Relaxed structures: Fd-3m MgSc2S4(110) on F-43m BeSe(110)

1 cell of MgSc2S4(110) on 4 of BeSe(110), with [1-10] along [1-10]; the film is strained by −3.0% and −3.0% in the plane and +2.7% along its normal. The learned potential PET-MAD placed the film on the substrate, for up to three pairs of terminations. DFT then relaxed up to 6 Å on each side of the interface, with the rest of the substrate held and the rest of the film rigid, and the same atoms of each slab alone.

The interface (40 Be, 10 Mg, 40 S, 20 Sc and 40 Se atoms), relaxed in r2SCAN+rVV10:
150
Lattice="7.291 0 0 0 10.311 0 0 0 51.2" pbc="T T F"
Se 0.002 1.208 6.654
Se 3.648 1.208 6.654
Se 0.002 6.363 6.654
Se 3.648 6.363 6.654
Be 1.825 2.209 7.202
Be 5.47 2.209 7.202
Be 1.825 7.365 7.202
Be 5.47 7.365 7.202
Be 0.003 0.011 8.532
Be 3.648 0.011 8.532
Be 0.003 5.167 8.532
Be 3.648 5.167 8.532
Se 1.824 3.871 8.594
Se 5.47 3.871 8.594
Se 1.824 9.027 8.594
Se 5.47 9.027 8.594
Se 0.001 1.28 10.401
Se 3.646 1.28 10.401
Be 1.824 2.573 10.423
Be 5.47 2.573 10.423
Se 0.001 6.436 10.401
Se 3.646 6.436 10.401
Be 1.824 7.729 10.423
Be 5.47 7.729 10.423
Be 0 0 12.223
Be 3.646 0 12.223
Se 1.823 3.867 12.223
Se 5.468 3.867 12.223
Be 0 5.155 12.223
Be 3.646 5.155 12.223
Se 1.823 9.022 12.223
Se 5.468 9.022 12.223
Se 0 1.289 14.045
Se 3.646 1.289 14.045
Be 1.823 2.578 14.045
Be 5.468 2.578 14.045
Se 0 6.444 14.045
Se 3.646 6.444 14.045
Be 1.823 7.733 14.045
Be 5.468 7.733 14.045
Be 0 0 15.868
Be 3.646 0 15.868
Se 1.823 3.867 15.868
Se 5.468 3.867 15.868
Be 0 5.155 15.868
Be 3.646 5.155 15.868
Se 1.823 9.022 15.868
Se 5.468 9.022 15.868
Se 0 1.289 17.691
Se 3.646 1.289 17.691
Be 1.823 2.578 17.691
Be 5.468 2.578 17.691
Se 0 6.444 17.691
Se 3.646 6.444 17.691
Be 1.823 7.733 17.691
Be 5.468 7.733 17.691
Se 1.821 3.87 19.502
Se 5.471 3.87 19.502
Be 0.001 5.157 19.497
Be 3.646 5.157 19.514
Se 1.827 9.009 19.516
Se 5.465 9.009 19.515
Be 0.001 10.295 19.485
Be 3.646 10.309 19.512
Se 0.001 1.312 21.286
Se 3.647 1.329 21.303
Be 1.859 7.692 21.328
Be 5.435 7.69 21.325
Be 1.841 2.628 21.37
Be 5.452 2.628 21.369
Se 0.002 6.443 21.355
Se 3.646 6.405 21.362
Be 0.001 4.745 22.743
Be 0.004 10.066 22.733
Be 3.65 0.1 23.087
Se 1.813 3.745 23.233
Se 5.479 3.746 23.232
Be 3.646 5.021 23.178
Se 1.837 9.016 23.168
Se 5.462 9.014 23.161
S 3.645 6.127 24.948
S 3.66 0.869 25.116
Sc 3.658 8.491 25.183
S 1.685 3.407 26.945
S 5.652 3.408 26.938
Mg 3.668 4.725 26.893
Sc 1.98 1.029 27.035
Sc 5.351 1.029 27.029
S 1.921 8.738 26.994
S 5.41 8.736 26.982
Mg 0.021 7.357 27.153
S 0.018 0.88 28.635
S 3.669 0.828 28.822
Sc 0.021 3.437 28.788
Sc 3.67 8.556 28.922
S 3.67 6.05 29.014
S 0.024 5.981 29.053
S 1.697 3.474 30.812
S 5.639 3.476 30.813
Sc 1.856 6.002 30.827
Sc 5.484 6.004 30.828
S 1.964 8.573 30.816
S 5.375 8.574 30.817
Mg 0.024 10.001 30.781
Mg 3.669 2.159 30.877
S 0.025 5.975 32.615
S 3.669 6.072 32.62
Sc 0.023 3.444 32.747
Sc 3.667 8.602 32.754
S 3.672 0.819 32.887
S 0.024 0.916 32.883
Sc 1.845 0.872 34.682
Sc 5.496 0.864 34.682
S 1.727 3.405 34.681
S 5.611 3.4 34.681
Mg 3.671 4.797 34.681
Mg 0.025 7.241 34.682
S 1.96 8.646 34.682
S 5.377 8.64 34.681
S 3.671 0.819 36.476
S 0.024 0.917 36.481
Sc 0.022 3.447 36.615
Sc 3.668 8.599 36.608
S 0.026 5.974 36.748
S 3.669 6.071 36.743
Mg 3.671 2.086 38.542
S 1.731 3.484 38.542
S 5.605 3.491 38.542
Sc 1.85 6.02 38.543
Sc 5.491 6.027 38.542
S 1.966 8.556 38.541
S 5.373 8.561 38.542
Mg 0.025 9.953 38.542
S 0.023 5.96 40.296
S 3.669 6.039 40.368
Sc 3.667 8.524 40.412
S 3.669 0.774 40.537
Sc 0.023 3.43 40.552
S 0.024 0.89 40.691
Mg 0.025 7.245 42.228
Sc 1.99 1.035 42.317
Sc 5.348 1.03 42.317
S 1.861 8.712 42.342
S 5.475 8.705 42.338
S 1.722 3.431 42.41
S 5.616 3.424 42.411
Mg 3.671 4.842 42.67
Sc 3.668 8.49 43.982
S 3.667 0.71 44.181
S 3.662 6.254 44.596

The strained slab of Fd-3m MgSc2S4(110) alone (10 Mg, 40 S and 20 Sc atoms), relaxed in r2SCAN+rVV10:
70
Lattice="7.291 0 0 0 10.311 0 0 0 33.6" pbc="T T F"
S 3.607 6.284 6.876
S 3.666 0.733 7.295
Sc 3.66 8.511 7.518
Mg 3.665 4.878 8.811
S 1.721 3.452 9.033
S 5.612 3.451 9.027
Sc 2.021 1.062 9.164
Sc 5.327 1.056 9.152
S 1.878 8.746 9.182
S 5.469 8.729 9.158
Mg 0.037 7.277 9.261
S 0.024 0.916 10.742
Sc 0.021 3.461 10.86
S 3.68 0.828 10.979
S 3.675 6.053 11.118
Sc 3.678 8.558 11.109
S 0.027 5.982 11.194
S 1.69 3.469 12.919
S 5.653 3.471 12.923
Sc 1.869 5.987 12.945
Sc 5.48 5.989 12.947
Mg 0.03 10.028 12.881
Mg 3.673 2.178 13.009
S 1.955 8.569 12.956
S 5.396 8.569 12.959
S 0.03 5.971 14.735
S 3.674 6.068 14.74
Sc 0.028 3.44 14.867
Sc 3.672 8.598 14.874
S 3.676 0.815 15.006
S 0.029 0.912 15.002
Sc 1.85 0.868 16.801
Sc 5.5 0.86 16.802
S 1.732 3.402 16.8
S 5.616 3.397 16.8
Mg 3.675 4.793 16.801
Mg 0.03 7.237 16.801
S 1.965 8.643 16.801
S 5.382 8.636 16.801
S 3.675 0.815 18.596
S 0.029 0.913 18.601
Sc 0.027 3.443 18.734
Sc 3.673 8.595 18.728
S 0.031 5.971 18.867
S 3.674 6.068 18.863
Mg 3.675 2.082 20.662
S 1.736 3.481 20.662
S 5.61 3.487 20.662
Sc 1.855 6.016 20.663
Sc 5.495 6.023 20.662
S 1.97 8.552 20.661
S 5.377 8.557 20.661
Mg 0.03 9.949 20.662
S 0.028 5.957 22.416
S 3.674 6.035 22.488
Sc 3.672 8.521 22.532
S 3.674 0.77 22.656
Sc 0.028 3.427 22.671
S 0.029 0.887 22.811
Mg 0.03 7.241 24.347
Sc 1.995 1.032 24.436
Sc 5.353 1.026 24.436
S 1.726 3.427 24.529
S 5.621 3.421 24.53
S 1.865 8.708 24.461
S 5.479 8.701 24.458
Mg 3.675 4.838 24.79
Sc 3.673 8.486 26.101
S 3.672 0.707 26.301
S 3.667 6.25 26.716
